Relaxed structures from a DFT study of interstitial H in amorphous In2O3

They can include metastable forms and reference structures, such as a clean host or a free molecule. Learned potentials proposed many of the starting structures, and made any amorphous part.

A periodic cell (1 H, 72 In and 108 O atoms, charge -1), relaxed in r2SCAN:
181
Lattice="13.4489 0 0 0 13.4489 0 0 0 13.4489" pbc="T T T"
In 5.177 0.647 0.245
O 9.127 3.934 0.231
In 2.286 7.612 0.238
In 2.183 12.486 0.233
In 5.097 10.359 0.331
In 13.27 10.425 0.409
O 9.718 0.542 0.508
O 6.955 1.815 0.512
O 3.977 6.465 0.521
O 12.177 1.717 0.915
In 10.665 8.332 0.872
O 3.182 0.702 0.959
O 7.068 7.5 1.127
In 8.577 12.017 1.15
In 7.957 5.486 1.216
O 7.039 10.582 1.243
O 3.501 11.323 1.213
In 11.673 13.107 1.184
In 10.141 2.495 1.325
O 1.42 9.185 1.31
O 0.988 6.379 1.422
O 0.396 12.334 1.414
In 2.062 2.305 1.477
In 12.643 5.053 1.623
H 5.8 13.274 1.721
O 3.474 3.884 1.752
O 4.569 8.992 1.845
O 10.445 11.552 1.893
O 12.255 9.437 1.975
O 11.586 6.774 2.066
O 0.645 3.668 2.234
In 5.076 7.037 2.193
O 6.138 5.122 2.548
In 7.225 1.367 2.572
In 7.478 9.07 2.606
O 9.547 8.694 2.726
In 2.877 9.975 2.728
O 11.295 3.702 2.756
In 13.439 7.887 2.826
O 8.779 2.659 2.916
O 8.04 12.976 2.905
In 1.989 5.188 2.959
In 12.778 2.284 3.247
O 8.849 5.63 3.198
O 1.334 1.297 3.283
O 11.973 0.311 3.371
In 11.028 10.234 3.447
In 4.743 3.809 3.455
In 0.565 12.791 3.525
O 3.535 6.436 3.603
O 5.568 1.974 3.671
O 0.226 5.96 3.882
In 10.378 6.968 3.861
O 6.413 7.656 3.891
O 2.131 11.553 4.043
O 1.414 8.783 4.072
In 9.785 3.812 4.361
In 7.049 5.757 4.397
O 12.744 11.286 4.402
O 2.873 3.726 4.482
O 11.859 8.405 4.48
O 7.331 10.118 4.471
O 3.907 9.645 4.59
In 7.644 12.241 4.817
O 9.862 11.236 4.881
O 5.514 12.566 4.865
O 13.348 3.07 5.16
In 2.889 7.706 5.204
In 11.428 12.748 5.239
In 1.805 1.995 5.279
O 10.949 5.413 5.349
O 5.48 4.567 5.375
In 5.713 9.093 5.434
O 7.664 0.824 5.51
In 5.542 1.061 5.549
In 0.837 10.211 5.54
In 3.697 11.819 5.468
O 10.44 2.215 5.602
O 0.153 0.263 5.697
In 13.208 5.264 5.746
O 9.487 7.734 5.73
O 8.203 4.643 5.757
O 3.352 0.648 6.073
In 8.8 9.714 6.065
In 3.501 4.708 6.325
O 4.694 7.425 6.312
O 1.94 6.051 6.35
In 11.504 8.291 6.565
In 12.112 2.323 6.826
O 2.049 11.43 6.848
O 2.023 8.797 6.853
O 12.744 9.918 6.904
O 4.791 10.662 6.938
O 7.892 11.466 6.883
In 9.068 1.289 6.994
In 9.389 5.905 7.036
O 2.339 3.037 7.135
O 7.13 8.755 7.125
O 10.591 13.085 7.056
In 6.593 4.058 7.2
O 12.895 6.866 7.219
O 5.489 2.174 7.351
In 0.99 13.11 7.518
O 12.872 4.159 7.558
O 10.182 10.032 7.824
O 4.728 5.025 8.009
O 7.429 5.909 8.119
In 5.723 7.221 8.069
In 3.6 1.593 8.182
O 8.03 2.873 8.189
In 1.358 7.311 8.155
In 3.263 9.916 8.165
In 6.493 10.581 8.202
O 0.007 1.484 8.258
O 10.479 7.342 8.281
O 10.735 1.833 8.454
O 10.252 4.662 8.469
In 9.329 11.994 8.467
O 8.14 0.227 8.606
In 0.952 3.394 8.812
In 12.015 5.672 8.841
In 12.229 10.354 8.822
O 2.403 0.069 9.018
O 5.264 9.062 9.086
O 13.151 12.201 9.056
O 0.881 5.665 9.324
In 6.737 1.57 9.354
In 9.313 8.697 9.378
O 2.841 8.168 9.507
In 11.939 0.62 9.686
O 2.87 3.007 9.74
In 9.628 3.072 9.688
O 0.174 8.947 9.683
O 8.207 10.48 9.73
O 5.908 11.902 9.682
O 4.818 1.081 9.903
In 4.354 4.58 10.034
O 2.762 11.006 9.952
O 5.438 6.487 10.224
O 6.268 3.761 10.33
In 7.41 5.622 10.252
O 10.451 12.564 10.314
O 11.017 9.525 10.391
In 4.164 12.603 10.455
In 1.118 12.538 10.643
O 0.036 3.613 10.712
O 8.204 7.517 10.725
O 11.701 6.153 10.877
In 4.737 8.292 10.928
O 8.077 1.741 11.04
In 1.848 9.352 11.006
O 8.915 4.473 11.082
O 13.348 0.657 11.225
In 12.468 8.008 11.174
O 10.899 2.017 11.258
In 6.983 11.276 11.338
In 1.035 5.289 11.407
In 2.85 2.087 11.624
O 3.118 4.91 11.702
In 9.53 0.481 11.835
O 2.709 13.411 11.794
In 10.455 10.86 11.929
O 1.003 7.324 11.963
O 6.219 9.404 12.112
O 1.142 11.026 12.222
In 10.413 5.194 12.347
In 12.81 2.411 12.363
In 7.34 3.174 12.392
O 3.432 8.96 12.37
O 8.59 12.082 12.397
O 5.321 12.229 12.421
O 4.622 2.511 12.639
In 7.885 8.151 12.718
O 12.084 8.962 12.881
O 11.905 11.871 12.931
O 1.402 2.684 12.974
O 6.518 4.966 13.073
O 9.349 9.545 13.137
O 12.159 4.408 13.154
In 4.438 4.537 13.379
O 9.444 6.717 13.424

A periodic cell (1 H, 72 In and 108 O atoms, charge -1), relaxed in HSE06:
181
Lattice="13.4489 0 0 0 13.4489 0 0 0 13.4489" pbc="T T T"
In 5.153 0.655 0.249
O 9.103 3.933 0.231
In 2.264 7.6 0.231
In 2.18 12.476 0.227
In 5.144 10.393 0.365
In 13.281 10.408 0.412
O 9.719 0.551 0.495
O 6.928 1.823 0.507
O 3.937 6.442 0.552
O 12.165 1.698 0.909
In 10.687 8.317 0.873
O 3.155 0.693 0.954
O 7.076 7.502 1.117
In 7.946 5.494 1.214
O 3.5 11.305 1.187
In 8.589 12.043 1.165
In 11.683 13.102 1.185
In 10.161 2.512 1.308
O 1.438 9.181 1.304
O 7.083 10.578 1.252
O 0.967 6.383 1.445
O 0.399 12.321 1.42
In 2.055 2.299 1.491
In 12.638 5.047 1.613
H 5.774 13.271 1.708
O 3.469 3.866 1.766
O 4.593 9.004 1.841
O 10.442 11.588 1.931
O 12.263 9.433 1.987
O 11.591 6.762 2.084
O 0.64 3.674 2.242
In 5.063 7.046 2.189
In 7.234 1.391 2.553
O 6.119 5.135 2.556
In 7.492 9.06 2.61
O 9.555 8.688 2.714
In 2.886 9.975 2.719
O 11.305 3.692 2.76
In 13.435 7.878 2.846
O 8.809 2.643 2.907
O 7.992 12.985 2.902
In 1.982 5.19 2.967
O 8.839 5.635 3.193
O 1.325 1.304 3.289
In 12.782 2.287 3.266
O 11.99 0.315 3.393
In 11.035 10.227 3.443
In 4.735 3.813 3.465
In 0.575 12.79 3.533
O 3.519 6.448 3.592
O 5.606 2.004 3.679
O 0.25 5.966 3.918
In 10.371 6.972 3.861
O 6.417 7.659 3.881
O 2.142 11.552 4.029
O 1.412 8.79 4.072
In 9.781 3.823 4.35
In 7.036 5.762 4.385
O 12.75 11.291 4.418
O 2.874 3.72 4.496
O 11.853 8.4 4.48
O 7.332 10.117 4.469
O 3.913 9.642 4.578
In 7.612 12.236 4.812
O 9.874 11.21 4.88
O 5.496 12.568 4.878
O 13.335 3.063 5.179
In 2.893 7.71 5.196
In 11.419 12.73 5.226
In 1.795 1.984 5.292
O 10.938 5.423 5.34
O 5.471 4.586 5.372
In 5.712 9.095 5.424
O 7.654 0.794 5.528
In 5.54 1.063 5.538
In 0.834 10.205 5.543
In 3.688 11.813 5.467
O 10.413 2.268 5.635
O 0.211 0.26 5.692
O 8.193 4.675 5.75
O 9.499 7.753 5.737
In 13.194 5.257 5.752
O 3.364 0.661 6.069
In 8.798 9.722 6.073
In 3.496 4.69 6.336
O 4.696 7.442 6.308
O 1.967 6.055 6.355
In 11.509 8.284 6.56
In 12.081 2.354 6.847
O 2.022 8.797 6.838
O 2.039 11.431 6.836
O 12.754 9.888 6.922
O 4.779 10.659 6.943
O 7.884 11.457 6.886
In 9.059 1.286 6.987
In 9.384 5.917 7.031
O 10.572 13.096 7.02
O 2.333 3.029 7.146
O 7.118 8.764 7.104
In 6.59 4.064 7.184
O 12.893 6.859 7.221
O 5.483 2.195 7.318
In 0.981 13.108 7.521
O 12.872 4.166 7.571
O 10.19 10.057 7.847
O 4.73 5.015 8.009
O 7.422 5.912 8.115
In 5.721 7.222 8.056
In 1.378 7.297 8.123
In 3.608 1.586 8.168
O 8.021 2.878 8.183
In 3.252 9.919 8.153
In 6.486 10.567 8.199
O 13.425 1.489 8.252
O 10.468 7.358 8.274
O 10.719 1.829 8.462
O 10.255 4.675 8.457
In 9.322 11.998 8.457
O 8.148 0.231 8.604
In 0.952 3.372 8.812
In 12.009 5.688 8.835
In 12.24 10.346 8.831
O 2.38 0.089 9.005
O 5.271 9.04 9.082
O 13.147 12.198 9.058
In 6.757 1.577 9.347
O 0.897 5.662 9.292
In 9.338 8.713 9.403
O 2.822 8.192 9.47
In 11.929 0.626 9.691
O 2.881 2.991 9.749
In 9.624 3.087 9.673
O 0.169 8.968 9.726
O 8.21 10.479 9.731
O 5.892 11.847 9.7
O 4.851 1.043 9.835
O 2.769 11.024 9.937
In 4.382 4.558 10.03
In 7.413 5.635 10.238
O 5.442 6.488 10.216
O 6.285 3.771 10.346
O 10.439 12.582 10.32
O 11.031 9.536 10.414
In 4.175 12.605 10.461
In 1.123 12.555 10.634
O 0.1 3.62 10.737
O 8.21 7.523 10.732
O 11.689 6.163 10.862
In 4.755 8.294 10.922
O 8.076 1.753 11.044
In 1.862 9.373 10.987
O 8.918 4.487 11.065
O 13.338 0.659 11.217
O 10.898 2.02 11.246
In 12.484 7.997 11.189
In 1.115 5.304 11.343
In 6.986 11.269 11.341
In 2.812 2.094 11.638
O 3.158 4.898 11.69
In 9.522 0.494 11.832
O 2.715 13.416 11.781
In 10.44 10.886 11.918
O 1.012 7.285 11.957
O 6.222 9.409 12.131
O 1.146 11.043 12.216
In 10.396 5.202 12.339
O 3.412 8.906 12.328
In 12.804 2.417 12.361
In 7.349 3.179 12.402
O 8.588 12.082 12.401
O 5.334 12.236 12.423
O 4.577 2.5 12.646
In 7.905 8.163 12.723
O 12.146 8.89 12.922
O 1.381 2.652 12.999
O 11.893 11.828 12.963
O 6.499 4.938 13.106
O 9.395 9.522 13.112
O 12.075 4.36 13.189
In 4.43 4.526 13.396
O 9.449 6.713 13.429

A periodic cell (1 H, 72 In and 108 O atoms, charge -1), relaxed in r2SCAN:
181
Lattice="13.4489 0 0 0 13.4489 0 0 0 13.4489" pbc="T T T"
O 8.996 3.929 0.178
In 5.213 0.725 0.309
In 2.307 7.683 0.304
In 5.005 10.236 0.298
In 2.219 12.453 0.253
In 13.225 10.474 0.431
O 3.892 6.417 0.601
O 9.741 0.798 0.829
O 12.341 1.707 0.929
In 10.673 8.337 0.891
O 3.231 0.667 0.982
O 6.997 7.398 1.137
In 8.623 11.521 1.074
In 10.429 2.83 1.226
In 7.871 5.399 1.224
O 6.951 10.298 1.207
In 11.629 13.172 1.225
O 1.384 9.251 1.327
O 3.583 11.363 1.288
In 2.047 2.263 1.442
O 0.997 6.405 1.44
O 0.411 12.343 1.414
In 12.709 5.108 1.68
O 3.499 3.797 1.757
O 4.362 8.868 1.794
O 12.237 9.437 2.001
O 10.448 11.599 1.991
In 7.807 1.244 2.063
O 11.585 6.793 2.104
O 5.728 1.564 2.231
O 0.691 3.67 2.212
In 5.005 6.952 2.269
O 6.077 4.98 2.57
O 7.746 12.712 2.613
O 9.532 8.703 2.736
In 7.448 8.894 2.66
O 8.913 2.751 2.82
In 2.83 10.014 2.766
O 11.414 3.78 2.866
In 13.434 7.896 2.867
In 2.072 5.143 2.959
O 8.822 5.643 3.19
O 1.364 1.294 3.311
In 12.84 2.295 3.291
In 4.916 3.277 3.303
O 11.996 0.33 3.36
In 11.039 10.219 3.5
In 0.546 12.8 3.506
O 3.447 6.521 3.656
H 5.273 12.84 3.666
O 0.265 5.958 3.884
In 10.364 6.956 3.896
O 6.353 7.57 3.934
O 2.144 11.644 4.026
O 1.337 8.876 4.12
O 3.001 3.704 4.405
In 9.83 3.787 4.396
In 7.024 5.631 4.387
O 7.25 10.104 4.418
O 12.735 11.296 4.424
O 11.824 8.422 4.565
O 3.862 9.71 4.615
O 5.4 12.726 4.624
In 7.786 12.2 4.671
O 9.805 11.243 4.86
O 13.427 3.106 5.176
In 2.788 7.756 5.221
In 11.451 12.791 5.244
In 5.807 1.409 5.263
In 1.883 2.094 5.268
O 7.788 0.736 5.378
O 5.544 4.504 5.419
O 10.966 5.412 5.367
In 5.635 9.086 5.42
In 3.571 11.916 5.534
O 10.523 2.178 5.604
O 9.426 7.682 5.734
In 0.699 10.205 5.652
O 13.361 0.327 5.806
O 8.245 4.559 5.753
In 13.212 5.285 5.769
In 8.698 9.644 6.023
O 2.987 0.529 6.224
In 3.56 4.782 6.208
O 4.586 7.453 6.324
O 1.918 6.055 6.354
In 11.423 8.309 6.677
In 12.221 2.237 6.837
O 7.801 11.445 6.784
O 1.954 8.814 6.892
O 4.733 10.837 6.937
O 1.953 11.405 6.882
In 9.141 1.256 6.968
In 9.392 5.832 7.035
O 12.618 9.97 7.036
O 10.53 13.021 7.013
O 2.421 3.12 7.12
O 7.01 8.771 7.087
O 5.536 2.012 7.342
In 6.59 4.035 7.255
O 12.863 6.879 7.281
In 1.088 13.221 7.493
O 12.874 4.151 7.569
O 10.024 9.875 7.745
O 4.723 5.053 7.97
In 5.689 7.232 8.031
O 8.029 2.785 8.118
O 7.426 5.927 8.096
In 3.615 1.635 8.166
In 1.348 7.295 8.164
In 3.209 9.967 8.168
In 6.441 10.646 8.19
O 0.104 1.528 8.344
O 10.418 7.245 8.329
In 9.313 11.873 8.343
O 8.219 0.143 8.547
O 10.796 1.763 8.481
O 10.247 4.568 8.467
In 0.965 3.431 8.833
In 11.974 5.622 8.877
O 5.181 9.145 9.015
In 12.157 10.518 8.964
O 13.316 12.261 9.027
O 2.513 0.076 9.071
In 6.724 1.369 9.195
O 0.92 5.655 9.337
In 9.24 8.65 9.375
O 2.792 8.193 9.534
In 11.899 0.505 9.737
In 9.594 2.982 9.688
O 2.873 3.052 9.739
O 8.136 10.47 9.711
O 5.96 12.046 9.686
O 0.126 9.078 9.787
O 10.777 12.064 9.949
O 4.826 1.177 9.985
In 4.308 4.682 9.982
O 2.821 11.009 10.007
In 7.404 5.678 10.227
O 5.421 6.578 10.161
O 6.217 3.88 10.25
O 10.925 9.374 10.409
In 4.173 12.659 10.445
In 1.175 12.577 10.64
O 8.042 1.824 10.826
O 13.444 3.681 10.784
O 8.17 7.54 10.797
In 4.707 8.37 10.866
O 8.899 4.49 11.013
O 11.753 6.103 10.951
In 1.819 9.388 11.045
O 13.327 0.629 11.245
In 12.443 8.007 11.192
O 10.79 1.83 11.355
In 1.084 5.342 11.405
In 6.998 11.347 11.351
In 2.977 2.081 11.583
O 3.143 4.951 11.696
In 10.489 10.879 11.842
O 2.752 13.421 11.831
O 1.006 7.365 12.008
O 6.212 9.442 12.059
In 7.048 3.157 12.163
In 9.14 0.793 12.268
In 10.312 5.224 12.335
O 1.145 11.073 12.263
In 12.844 2.367 12.355
O 3.454 9.002 12.387
O 8.689 12.161 12.37
O 5.387 12.258 12.54
O 4.754 2.555 12.632
In 7.85 8.205 12.789
O 1.487 2.661 12.918
O 12.034 9.024 12.876
O 11.824 11.906 12.988
O 6.445 4.921 13.069
O 9.306 9.683 13.236
O 7.252 1.345 13.378
O 11.845 4.226 13.383
In 4.384 4.546 13.412
O 9.434 6.792 13.428

A periodic cell (1 H, 72 In and 108 O atoms, charge -1), relaxed in HSE06:
181
Lattice="13.4489 0 0 0 13.4489 0 0 0 13.4489" pbc="T T T"
In 4.389 4.533 0.038
O 9.126 4.034 0.208
In 2.269 7.662 0.293
In 5.039 10.232 0.297
In 2.193 12.474 0.269
In 5.152 0.642 0.354
In 13.231 10.495 0.469
O 3.896 6.442 0.57
O 9.692 0.787 0.816
O 12.256 1.72 0.871
In 10.704 8.342 0.911
O 3.164 0.677 1.02
O 7.049 7.35 1.098
In 8.652 11.525 1.066
In 10.414 2.806 1.242
In 7.845 5.335 1.22
O 7 10.275 1.189
O 3.601 11.364 1.222
In 11.624 13.187 1.242
O 1.422 9.261 1.316
In 1.983 2.271 1.493
O 0.985 6.416 1.485
O 0.391 12.353 1.459
In 12.696 5.104 1.645
O 3.465 3.784 1.786
O 4.442 8.904 1.824
In 7.782 1.225 2.029
O 12.258 9.43 2.045
O 10.463 11.602 2.006
O 11.603 6.786 2.144
O 5.713 1.509 2.208
O 0.643 3.694 2.277
In 4.984 6.959 2.258
O 6.042 4.964 2.547
In 7.465 8.864 2.635
O 7.764 12.7 2.602
O 9.549 8.69 2.739
In 2.866 10.042 2.745
O 8.883 2.732 2.805
O 11.397 3.771 2.866
In 13.446 7.893 2.899
In 2.041 5.141 3.014
O 8.815 5.633 3.195
O 1.315 1.346 3.342
In 4.889 3.232 3.314
O 11.989 0.36 3.382
In 12.808 2.327 3.411
In 11.048 10.221 3.522
O 3.419 6.545 3.626
In 0.582 12.809 3.567
H 5.268 12.816 3.683
In 10.373 6.957 3.914
O 6.356 7.549 3.893
O 2.266 11.722 3.918
O 0.29 6.008 3.956
O 1.327 8.916 4.135
O 2.957 3.688 4.423
In 9.797 3.813 4.367
In 6.991 5.608 4.352
O 7.251 10.074 4.395
O 12.746 11.269 4.445
O 11.813 8.421 4.643
O 3.862 9.69 4.608
O 5.411 12.712 4.635
In 7.809 12.166 4.651
O 9.805 11.211 4.875
In 5.836 1.389 5.218
In 2.787 7.779 5.203
In 1.839 2.071 5.32
O 13.379 3.136 5.296
In 11.528 12.803 5.258
O 7.804 0.688 5.377
O 5.531 4.512 5.402
O 10.991 5.426 5.384
In 5.631 9.054 5.382
In 3.557 11.918 5.53
O 10.507 2.263 5.642
O 0.086 0.196 5.663
O 8.213 4.558 5.719
O 9.408 7.657 5.734
In 0.643 10.145 5.715
In 13.233 5.353 5.82
In 8.674 9.611 6.007
O 3.002 0.517 6.229
In 3.558 4.753 6.198
O 1.927 6.044 6.32
O 4.574 7.443 6.305
In 11.405 8.303 6.743
O 7.791 11.411 6.779
In 9.151 1.229 6.934
O 1.946 8.77 6.908
O 1.918 11.383 6.851
In 12.059 2.555 6.995
In 9.313 5.828 6.996
O 6.973 8.754 7.043
O 4.691 10.856 6.955
O 10.55 13.017 6.982
O 2.472 3.087 7.125
O 12.59 9.957 7.122
In 6.555 4.016 7.242
O 5.557 1.979 7.284
O 12.918 6.932 7.495
In 1.085 13.235 7.465
O 12.996 4.324 7.709
O 9.976 9.806 7.734
O 4.731 5.039 7.928
In 5.676 7.214 8.009
O 8.004 2.759 8.088
O 7.396 5.895 8.116
O 0.052 1.589 8.211
In 3.666 1.582 8.155
O 10.291 4.426 8.227
In 1.513 7.165 8.168
In 3.172 9.996 8.164
In 6.417 10.625 8.17
O 10.325 7.198 8.324
In 9.333 11.819 8.29
O 8.295 0.108 8.53
O 10.748 1.759 8.512
In 1.076 3.387 8.827
In 11.785 5.659 8.868
O 2.482 0.09 9.04
O 5.177 9.118 8.985
In 12.197 10.557 9.037
O 13.323 12.322 9.027
In 6.764 1.278 9.093
O 1.878 5.473 9.343
In 9.219 8.644 9.416
O 2.742 8.304 9.541
In 11.881 0.505 9.706
In 9.53 3.003 9.667
O 8.14 10.464 9.694
O 5.947 11.982 9.697
O 2.927 2.906 9.752
O 4.922 1.108 9.903
In 4.093 4.761 9.899
O 10.792 12.044 9.916
O 0.115 9.261 9.986
O 2.85 11.074 10.012
O 5.318 6.586 10.141
O 6.069 3.949 10.266
In 7.306 5.659 10.269
O 10.902 9.361 10.442
In 4.202 12.685 10.489
In 1.197 12.669 10.629
O 0.06 3.748 10.715
O 7.984 1.868 10.792
O 9.03 4.648 10.844
O 8.069 7.547 10.783
In 4.712 8.407 10.846
O 11.824 6.142 10.88
In 1.86 9.51 11.083
O 13.311 0.715 11.176
In 12.47 8.037 11.236
O 10.739 1.853 11.339
In 7.013 11.338 11.339
In 1.177 5.341 11.351
In 2.881 2.171 11.668
O 2.764 0.038 11.834
O 3.135 4.7 11.799
In 10.485 10.911 11.838
O 1.026 7.3 11.988
In 6.705 2.983 12.051
O 6.221 9.452 12.062
In 9.083 0.849 12.263
In 12.79 2.421 12.316
In 10.334 5.246 12.321
O 1.152 11.171 12.292
O 8.688 12.186 12.346
O 3.455 8.987 12.381
O 5.394 12.263 12.534
O 4.687 2.462 12.693
In 7.896 8.224 12.784
O 12.103 8.999 12.94
O 1.375 2.622 12.987
O 11.817 11.895 13.01
O 6.443 4.761 13.099
O 9.34 9.712 13.233
O 7.201 1.318 13.343
O 11.926 4.291 13.306
O 9.531 6.877 13.337

A periodic cell (72 In and 108 O atoms), relaxed in r2SCAN:
180
Lattice="13.4489 0 0 0 13.4489 0 0 0 13.4489" pbc="T T T"
In 5.076 0.575 0.144
O 8.983 3.874 0.1
In 2.279 7.679 0.258
In 5.05 10.279 0.278
In 2.177 12.535 0.273
In 13.237 10.5 0.425
O 3.964 6.512 0.458
O 6.867 1.487 0.572
O 9.656 0.615 0.667
O 12.177 1.716 0.885
In 10.656 8.361 0.878
O 3.29 0.667 1.137
O 7.05 7.47 1.094
In 8.581 11.902 1.097
In 10.247 2.657 1.24
In 7.945 5.461 1.169
O 7.013 10.493 1.176
O 3.56 11.373 1.192
In 11.639 13.152 1.234
O 1.391 9.254 1.296
O 0.974 6.418 1.412
O 0.385 12.384 1.444
In 2.067 2.284 1.532
In 12.645 5.095 1.613
O 3.459 3.886 1.726
O 4.452 8.949 1.789
O 12.232 9.474 1.994
O 10.416 11.608 1.971
O 11.586 6.812 2.071
O 0.631 3.695 2.221
In 5.041 7.025 2.178
O 6.113 5.087 2.482
In 7.4 1.371 2.65
In 7.472 9.023 2.588
O 9.544 8.702 2.732
In 2.855 10.034 2.716
O 7.722 12.832 2.748
O 8.846 2.749 2.844
O 11.327 3.756 2.777
In 13.427 7.927 2.833
In 1.967 5.196 2.962
O 8.854 5.647 3.164
O 1.312 1.343 3.293
In 12.783 2.341 3.33
O 11.967 0.367 3.399
In 4.744 3.736 3.406
In 11.016 10.242 3.489
O 5.6 1.901 3.561
O 3.498 6.456 3.575
In 0.572 12.816 3.566
O 0.214 6.007 3.88
In 10.391 6.984 3.884
O 6.377 7.62 3.855
O 2.154 11.591 4.009
O 1.365 8.853 4.082
In 7.036 5.718 4.333
O 2.867 3.707 4.434
In 9.814 3.838 4.361
O 7.296 10.062 4.439
O 12.719 11.313 4.44
O 11.844 8.44 4.573
O 3.897 9.636 4.554
In 7.626 12.178 4.751
O 9.793 11.26 4.863
O 5.516 12.519 4.857
O 13.32 3.144 5.249
In 2.852 7.748 5.157
In 11.402 12.794 5.215
In 1.78 1.997 5.317
O 5.485 4.508 5.3
O 7.717 0.798 5.367
O 10.987 5.428 5.356
In 5.673 9.055 5.418
In 5.553 1.025 5.469
In 3.679 11.816 5.46
O 0.289 0.269 5.632
O 10.446 2.249 5.625
In 0.748 10.2 5.62
O 8.181 4.607 5.707
O 9.462 7.688 5.729
In 13.237 5.343 5.773
O 3.39 0.633 6.045
In 8.746 9.659 6.024
In 3.511 4.724 6.248
O 1.916 6.045 6.263
O 4.642 7.375 6.279
In 11.472 8.342 6.687
O 2.033 11.422 6.839
O 7.832 11.431 6.848
In 9.067 1.237 6.947
O 1.986 8.767 6.852
O 4.746 10.641 6.926
In 11.993 2.609 6.975
In 9.324 5.865 6.99
O 12.681 9.995 7.043
O 10.549 13.047 7.011
O 2.42 3.033 7.103
O 7.082 8.711 7.09
In 6.586 4.028 7.171
O 5.565 2.108 7.283
O 12.929 6.935 7.422
In 1.03 13.165 7.492
O 13.032 4.325 7.687
O 10.082 9.868 7.757
O 4.757 5.002 7.918
In 5.71 7.184 8.029
In 3.683 1.569 8.131
O 10.358 4.409 8.137
O 7.416 5.86 8.137
In 1.508 7.178 8.13
O 13.438 1.563 8.198
O 8.029 2.83 8.164
In 3.187 9.955 8.158
In 6.444 10.552 8.183
O 10.364 7.207 8.308
In 9.303 11.896 8.372
O 10.713 1.742 8.479
O 8.219 0.193 8.631
In 1.067 3.355 8.82
In 11.823 5.676 8.827
O 2.456 0.094 8.992
O 5.224 9.028 9.032
In 12.123 10.533 8.961
O 13.301 12.277 9.025
In 6.773 1.517 9.3
O 1.86 5.462 9.293
In 9.2 8.616 9.362
O 2.754 8.274 9.527
In 11.95 0.52 9.635
In 9.61 3.037 9.64
O 2.947 2.889 9.707
O 8.167 10.442 9.69
O 5.914 11.88 9.689
O 4.893 1.063 9.877
In 4.151 4.675 9.909
O 0.106 9.242 9.89
O 2.802 11.07 9.984
O 10.761 12.104 9.976
O 5.308 6.487 10.192
O 6.139 3.778 10.338
In 7.283 5.568 10.314
O 10.89 9.335 10.396
In 4.191 12.639 10.44
In 1.201 12.633 10.641
O 0.122 3.688 10.736
O 8.068 7.487 10.739
O 9.091 4.651 10.796
O 11.918 6.09 10.866
In 4.694 8.33 10.882
O 8.008 1.797 11.078
In 1.83 9.48 11.054
O 13.35 0.697 11.171
O 10.864 1.906 11.239
In 12.46 8.043 11.179
In 1.133 5.39 11.292
In 7.026 11.279 11.316
In 2.888 2.212 11.647
O 3.078 4.646 11.775
O 2.82 0.049 11.852
O 1.031 7.359 11.941
In 10.495 10.814 11.869
In 9.425 0.652 12.062
O 6.205 9.424 12.063
In 12.829 2.4 12.342
In 10.362 5.19 12.299
O 1.159 11.168 12.283
O 8.684 12.141 12.306
In 6.968 3.018 12.41
O 3.437 9.024 12.371
O 5.403 12.242 12.467
O 4.731 2.505 12.662
In 7.87 8.184 12.715
O 12.059 9.03 12.879
O 1.399 2.474 13.037
O 6.485 4.939 13.031
O 11.826 11.917 12.959
O 9.316 9.611 13.17
O 11.929 4.262 13.264
In 4.416 4.584 13.401
O 9.458 6.733 13.393
